Relaxed structures: P6/mmm ThNi2(10-11) on F-43m BeSe(100)

5 cells of ThNi2(10-11) on 8 of BeSe(100), with [10-1-2] along [001]; the film is strained by +1.4% and +0.1% in the plane and −1.3% along its normal. The learned potential PET-MAD placed the film on the substrate, for up to three pairs of terminations. DFT then relaxed up to 6 Å on each side of the interface, with the rest of the substrate held and the rest of the film rigid, and the same atoms of each slab alone.

The interface (56 Be, 50 Ni, 56 Se and 25 Th atoms), relaxed in r2SCAN+rVV10:
187
Lattice="-7.291 -7.291 0 3.6455 -10.9365 0 0 0 43.2" pbc="T T F"
Be -5.456 -12.757 7.385
Be -1.81 -9.112 7.385
Be -5.456 -5.466 7.385
Be -1.81 -1.821 7.385
Se -1.823 -14.413 7.46
Se -1.821 -11.103 7.46
Se -5.468 -10.768 7.46
Se 1.823 -10.768 7.46
Se -5.467 -7.457 7.46
Se 1.824 -7.457 7.46
Se -1.823 -7.122 7.46
Se -1.821 -3.812 7.46
Be -3.645 -14.586 8.799
Be -3.644 -10.936 8.797
Be 0.001 -10.941 8.799
Be -7.29 -7.291 8.797
Be -3.645 -7.295 8.799
Be 0.001 -7.291 8.797
Be -3.644 -3.645 8.797
Be 0.001 -3.65 8.799
Se -3.639 -16.408 10.106
Se -3.651 -12.761 10.103
Se 0.007 -12.762 10.106
Se -3.639 -9.117 10.106
Se -0.005 -9.115 10.103
Se -3.651 -5.47 10.103
Se 0.007 -5.471 10.106
Se -0.005 -1.824 10.103
Be -1.823 -12.759 11.382
Be -5.468 -9.113 11.382
Be -1.822 -9.114 11.391
Be 1.823 -9.113 11.382
Be -5.468 -5.468 11.391
Be -1.823 -5.468 11.382
Be 1.823 -5.468 11.391
Be -1.822 -1.823 11.391
Se -1.823 -14.582 12.665
Se -5.468 -10.937 12.665
Se -1.823 -10.937 12.665
Se 1.823 -10.937 12.665
Se -5.468 -7.291 12.665
Se -1.823 -7.291 12.665
Se 1.823 -7.291 12.665
Se -1.823 -3.646 12.665
Be -3.646 -14.582 13.954
Be -3.645 -10.937 13.954
Be 0 -10.937 13.954
Be -3.645 -7.291 13.954
Be 0 -7.291 13.954
Be -3.646 -3.646 13.954
Be 0 -3.646 13.954
Be 0 0 13.954
Se -3.646 -16.405 15.243
Se -3.646 -12.759 15.243
Se 0 -12.759 15.243
Se -3.646 -9.114 15.243
Se 0 -9.114 15.243
Se -3.646 -5.468 15.243
Se 0 -5.468 15.243
Se 0 -1.823 15.243
Be -1.823 -12.759 16.532
Be -5.468 -9.114 16.532
Be -1.823 -9.114 16.532
Be 1.823 -9.114 16.532
Be -5.468 -5.468 16.532
Be -1.823 -5.468 16.532
Be 1.823 -5.468 16.532
Be -1.823 -1.823 16.532
Se -1.823 -14.582 17.821
Se -5.468 -10.937 17.821
Se -1.823 -10.937 17.821
Se 1.823 -10.937 17.821
Se -5.468 -7.291 17.821
Se -1.823 -7.291 17.821
Se 1.823 -7.291 17.821
Se -1.823 -3.646 17.821
Be -3.638 -14.572 19.101
Be -0.004 -14.573 19.117
Be -0.012 -10.953 19.113
Be -3.635 -10.932 19.104
Be -7.287 -7.288 19.089
Be -3.642 -7.283 19.112
Be -0.007 -7.295 19.103
Be -0.004 -3.646 19.088
Se -3.619 -16.404 20.364
Se -0.028 -12.764 20.432
Se -3.629 -12.747 20.391
Se -3.615 -9.111 20.395
Se -0.014 -9.128 20.39
Se -3.662 -5.458 20.407
Se -0.02 -5.462 20.372
Se -0.002 -1.822 20.355
Be 1.836 -12.727 21.647
Be -5.466 -9.112 21.616
Be 1.845 -9.111 21.602
Be 1.816 -5.457 21.617
Be -1.834 -16.403 21.709
Be -1.808 -9.118 21.717
Be -1.835 -5.448 21.665
Be -1.859 -12.805 21.761
Se 1.765 -7.291 22.831
Se -5.439 -10.923 22.882
Se 1.971 -10.913 22.925
Se -5.482 -7.33 22.95
Se -1.8 -7.246 23.012
Se -1.88 -3.606 22.967
Se -1.911 -14.625 23.083
Se -1.818 -10.948 23.09
Be 0.2 -11.015 24.124
Be -3.672 -7.37 24.137
Be 0.031 -3.546 24.064
Be -3.889 -14.747 24.241
Ni 1.508 -12.911 25.2
Th 0.226 -7.851 25.317
Ni -1.449 -10.141 25.456
Th -7.184 -7.392 25.516
Th -4.294 -10.332 25.628
Ni 0.991 -5.121 25.552
Th -1.374 -13.052 25.675
Th -2.111 -4.928 25.709
Ni -2.522 -15.566 25.792
Ni -4.513 -6.31 25.852
Ni -2.708 -8.019 25.971
Ni -4.247 -13.618 26.124
Ni -0.039 -2.977 26.11
Ni 0.826 -10.745 26.164
Ni 2.456 -8.687 26.17
Ni -4.194 -4.294 27.299
Ni -3.133 -12.067 27.644
Ni -1.073 -6.929 27.692
Ni -6.062 -9.284 27.756
Ni 2.067 -10.074 28.018
Th -1.903 -1.989 28.105
Th -1.039 -9.938 28.154
Th -3.931 -7.119 28.24
Th 1.087 -4.97 28.176
Th -3.208 -15.087 28.296
Ni 1.051 -7.93 28.352
Ni -1.117 -13.118 28.549
Ni -4.085 -10.149 28.61
Ni -2.078 -4.849 28.552
Ni -6.893 -7.357 28.656
Ni -0.038 -11.895 30.277
Ni -2.955 -8.978 30.277
Ni 2.149 -6.791 30.277
Ni -5.871 -6.062 30.277
Ni -0.768 -3.875 30.277
Th -3.04 -11.981 30.692
Th 2.064 -9.794 30.692
Th -5.956 -9.065 30.692
Th -0.853 -6.877 30.692
Th -3.769 -3.961 30.692
Ni -3.125 -14.983 31.108
Ni -0.938 -9.879 31.108
Ni -3.854 -6.963 31.108
Ni 1.249 -4.775 31.108
Ni -1.667 -1.859 31.108
Ni -1.981 -13.851 32.803
Ni -4.897 -10.934 32.803
Ni 0.206 -8.747 32.803
Ni -2.71 -5.83 32.803
Ni -0.523 -0.727 32.803
Th -5.013 -13.96 33.167
Th 0.09 -11.773 33.167
Th -2.826 -8.856 33.167
Th -5.742 -5.94 33.167
Th -0.639 -3.753 33.167
Ni -2.908 -11.862 33.697
Ni 2.196 -9.674 33.697
Ni -5.824 -8.945 33.697
Ni -0.721 -6.758 33.697
Ni -3.637 -3.842 33.697
Ni -3.934 -15.802 35.369
Ni -1.747 -10.698 35.369
Ni -4.663 -7.782 35.369
Ni 0.441 -5.595 35.369
Ni -2.476 -2.678 35.369
Th -1.819 -13.685 35.639
Th -4.735 -10.768 35.639
Th 0.369 -8.581 35.639
Th -2.548 -5.665 35.639
Th -0.36 -0.561 35.639
Ni -4.697 -13.647 35.846
Ni 0.407 -11.46 35.846
Ni -2.51 -8.544 35.846
Ni -5.426 -5.627 35.846
Ni -0.323 -3.44 35.846

The strained slab of P6/mmm ThNi2(10-11) alone (50 Ni and 25 Th atoms), relaxed in r2SCAN+rVV10:
75
Lattice="-7.291 -7.291 0 3.6455 -10.9365 0 0 0 24" pbc="T T F"
Ni -3.716 -15.535 6.876
Ni -1.528 -10.436 6.879
Ni -4.457 -7.528 6.884
Ni 0.65 -5.341 6.883
Ni -2.262 -2.419 6.88
Th -1.429 -13.245 6.974
Th -4.346 -10.334 6.973
Th 0.76 -8.144 6.974
Th -2.163 -5.229 6.971
Th 0.026 -0.122 6.973
Ni -4.412 -13.313 7.333
Ni 0.696 -11.129 7.333
Ni -2.229 -8.215 7.334
Ni -5.142 -5.3 7.334
Ni -0.04 -3.116 7.334
Ni -3.146 -12.045 8.899
Ni 1.955 -9.858 8.901
Ni -6.062 -9.125 8.888
Ni -0.958 -6.939 8.891
Ni -3.876 -4.024 8.894
Th -3.301 -15.118 9.467
Th -1.116 -10.012 9.468
Th -4.029 -7.097 9.469
Th 1.073 -4.908 9.469
Th -1.841 -1.995 9.468
Ni -1.231 -13.042 9.891
Ni -4.15 -10.124 9.891
Ni 0.954 -7.937 9.891
Ni -7.064 -7.21 9.89
Ni -1.962 -5.022 9.89
Ni -0.078 -11.897 11.57
Ni -2.995 -8.98 11.57
Ni 2.109 -6.793 11.57
Ni -5.911 -6.064 11.57
Ni -0.807 -3.877 11.57
Th -3.08 -11.983 11.985
Th 2.024 -9.796 11.985
Th -5.996 -9.067 11.985
Th -0.892 -6.88 11.985
Th -3.809 -3.963 11.985
Ni -3.165 -14.985 12.401
Ni -0.978 -9.881 12.401
Ni -3.894 -6.965 12.401
Ni 1.209 -4.777 12.401
Ni -1.707 -1.861 12.401
Ni -2.021 -13.853 14.097
Ni -4.937 -10.936 14.097
Ni 0.167 -8.749 14.097
Ni -2.75 -5.833 14.097
Ni -0.563 -0.729 14.097
Th -5.053 -13.962 14.46
Th 0.051 -11.775 14.46
Th -2.866 -8.858 14.46
Th -5.782 -5.942 14.46
Th -0.678 -3.755 14.46
Ni -2.948 -11.864 14.99
Ni 2.156 -9.677 14.99
Ni -5.864 -8.947 14.99
Ni -0.76 -6.76 14.99
Ni -3.677 -3.844 14.99
Ni -3.974 -15.804 16.662
Ni -1.786 -10.7 16.662
Ni -4.703 -7.784 16.662
Ni 0.401 -5.597 16.662
Ni -2.515 -2.68 16.662
Th -1.858 -13.687 16.932
Th -4.775 -10.77 16.932
Th 0.329 -8.583 16.932
Th -2.587 -5.667 16.932
Th -0.4 -0.563 16.932
Ni -4.737 -13.649 17.139
Ni 0.367 -11.462 17.139
Ni -2.55 -8.546 17.139
Ni -5.466 -5.629 17.139
Ni -0.362 -3.442 17.139

The interface (56 Be, 50 Ni, 56 Se and 25 Th atoms), relaxed in r2SCAN+rVV10:
187
Lattice="-7.291 -7.291 0 3.6455 -10.9365 0 0 0 43.2" pbc="T T F"
Se -1.826 -10.937 6.627
Se -5.472 -7.292 6.627
Se 1.819 -7.292 6.627
Se -1.826 -3.646 6.627
Be -4.125 -14.583 8.177
Be -3.177 -10.938 8.175
Be -0.479 -10.938 8.177
Be -6.823 -7.292 8.175
Be -4.125 -7.292 8.177
Be 0.468 -7.292 8.175
Be -3.177 -3.647 8.175
Be -0.479 -3.647 8.177
Se -3.645 -16.407 9.332
Se -3.649 -12.76 9.333
Se 0 -12.761 9.332
Se -3.645 -9.116 9.332
Se -0.004 -9.114 9.333
Se -3.649 -5.469 9.333
Se 0 -5.47 9.332
Se -0.004 -1.823 9.333
Be -1.825 -16.38 10.633
Be -1.824 -12.787 10.629
Be -5.47 -12.735 10.633
Be 1.821 -12.735 10.633
Be -5.47 -9.141 10.629
Be -1.825 -9.089 10.633
Be 1.821 -9.141 10.629
Be -1.824 -5.496 10.629
Se -1.822 -14.582 11.923
Se -5.468 -10.937 11.923
Se -1.822 -10.94 11.9
Se 1.824 -10.937 11.923
Se -5.468 -7.295 11.9
Se -1.822 -7.291 11.923
Se 1.823 -7.295 11.9
Se -1.822 -3.649 11.9
Be -3.646 -14.582 13.191
Be -3.645 -10.937 13.191
Be 0 -10.937 13.191
Be -3.645 -7.291 13.191
Be 0 -7.291 13.191
Be -3.646 -3.646 13.191
Be 0 -3.646 13.191
Be 0 0 13.191
Se -3.646 -16.405 14.479
Se -3.646 -12.759 14.479
Se 0 -12.759 14.479
Se -3.646 -9.114 14.479
Se 0 -9.114 14.479
Se -3.646 -5.468 14.479
Se 0 -5.468 14.479
Se 0 -1.823 14.479
Be -1.823 -12.759 15.768
Be -5.468 -9.114 15.768
Be -1.823 -9.114 15.768
Be 1.823 -9.114 15.768
Be -5.468 -5.468 15.768
Be -1.823 -5.468 15.768
Be 1.823 -5.468 15.768
Be -1.823 -1.823 15.768
Se -1.823 -14.582 17.057
Se -5.468 -10.937 17.057
Se -1.823 -10.937 17.057
Se 1.823 -10.937 17.057
Se -5.468 -7.291 17.057
Se -1.823 -7.291 17.057
Se 1.823 -7.291 17.057
Se -1.823 -3.646 17.057
Be -3.646 -14.582 18.346
Be -3.645 -10.937 18.346
Be 0 -10.937 18.346
Be -3.645 -7.291 18.346
Be 0 -7.291 18.346
Be -3.646 -3.646 18.346
Be 0 -3.646 18.346
Be 0 0 18.346
Se -3.617 -16.393 19.647
Se -3.679 -12.771 19.622
Se 0.004 -12.78 19.606
Se -3.659 -9.107 19.587
Se 0.063 -9.1 19.616
Se -0.033 -5.458 19.64
Se -0.011 -1.838 19.628
Se -3.653 -5.443 19.674
Be -1.801 -9.102 20.772
Be -1.821 -12.819 20.858
Be -5.465 -9.15 20.892
Be 1.886 -9.077 20.944
Be 1.769 -5.457 20.922
Be -1.848 -1.881 20.922
Be -1.828 -16.357 20.987
Be -1.835 -5.372 20.968
Se -1.881 -10.912 21.992
Se 1.875 -10.959 22.143
Se -1.798 -7.31 22.125
Se -5.528 -10.944 22.218
Se -5.465 -7.33 22.2
Se -1.857 -14.532 22.314
Se 1.891 -7.237 22.302
Se -1.85 -3.6 22.397
Be -0.046 -11.189 23.018
Be -3.613 -7.864 23.145
Be 0.005 -7.097 23.319
Be -3.644 -11.181 23.395
Be -3.608 -13.661 23.521
Be 0.011 -0.449 23.527
Be 0.011 -2.963 23.565
Be -0.092 -14.429 23.735
Se -0.364 -12.312 24.737
Se -3.387 -9.31 24.675
Se -3.668 -16.928 24.834
Se -0.253 -6.103 25.137
Ni -3.045 -12.356 25.159
Ni -6.605 -9.036 25.175
Ni -0.377 -14.475 25.927
Th -5.513 -11.486 26.245
Th -4.213 -6.28 26.238
Ni 1.922 -9.638 26.447
Th -1.53 -1.602 26.472
Th -3.208 -14.608 26.628
Th -0.969 -9.561 26.586
Ni -4.695 -8.978 26.666
Ni 0.945 -7.44 26.753
Ni -6.649 -7.193 26.824
Ni -1.689 -6.784 26.801
Ni -1.413 -12.38 26.949
Ni -2.074 -4.377 27.071
Ni -2.789 -8.491 28.271
Ni -4.971 -13.569 28.422
Ni -2.028 -16.503 28.535
Ni 0.235 -11.399 28.55
Ni -0.431 -3.444 28.511
Th 0.07 -14.336 28.977
Th -2.801 -11.441 29.03
Th 2.315 -9.353 29.015
Ni -3.371 -6.307 29.041
Th -5.618 -8.474 29.116
Th -0.462 -6.352 29.052
Ni -5.706 -11.517 29.291
Ni -1.386 -1.465 29.404
Ni -2.999 -14.5 29.463
Ni -0.815 -9.366 29.467
Ni -1.697 -13.398 31.101
Ni -4.614 -10.482 31.101
Ni 0.49 -8.295 31.101
Ni -2.426 -5.378 31.101
Ni -0.239 -0.274 31.101
Th -4.699 -13.485 31.515
Th 0.405 -11.297 31.515
Th -2.511 -8.381 31.515
Th -5.428 -5.464 31.515
Th -0.324 -3.277 31.515
Ni -2.597 -11.383 31.931
Ni 2.507 -9.195 31.931
Ni -5.514 -8.466 31.931
Ni -0.41 -6.279 31.931
Ni -3.326 -3.362 31.931
Ni -3.64 -15.354 33.627
Ni -1.453 -10.251 33.627
Ni -4.369 -7.334 33.627
Ni 0.735 -5.147 33.627
Ni -2.182 -2.23 33.627
Th -1.568 -13.276 33.99
Th -4.485 -10.36 33.99
Th 0.619 -8.172 33.99
Th -2.298 -5.256 33.99
Th -0.11 -0.152 33.99
Ni -4.567 -13.365 34.52
Ni 0.537 -11.178 34.52
Ni -2.38 -8.261 34.52
Ni -5.296 -5.345 34.52
Ni -0.192 -3.158 34.52
Ni -3.406 -12.202 36.192
Ni 1.698 -10.014 36.192
Ni -6.322 -9.285 36.192
Ni -1.218 -7.098 36.192
Ni -4.135 -4.182 36.192
Th -3.478 -15.188 36.462
Th -1.29 -10.084 36.462
Th -4.207 -7.168 36.462
Th 0.897 -4.981 36.462
Th -2.019 -2.064 36.462
Ni -1.252 -12.964 36.669
Ni -4.169 -10.047 36.669
Ni 0.935 -7.86 36.669
Ni -7.085 -7.131 36.669
Ni -1.981 -4.944 36.669
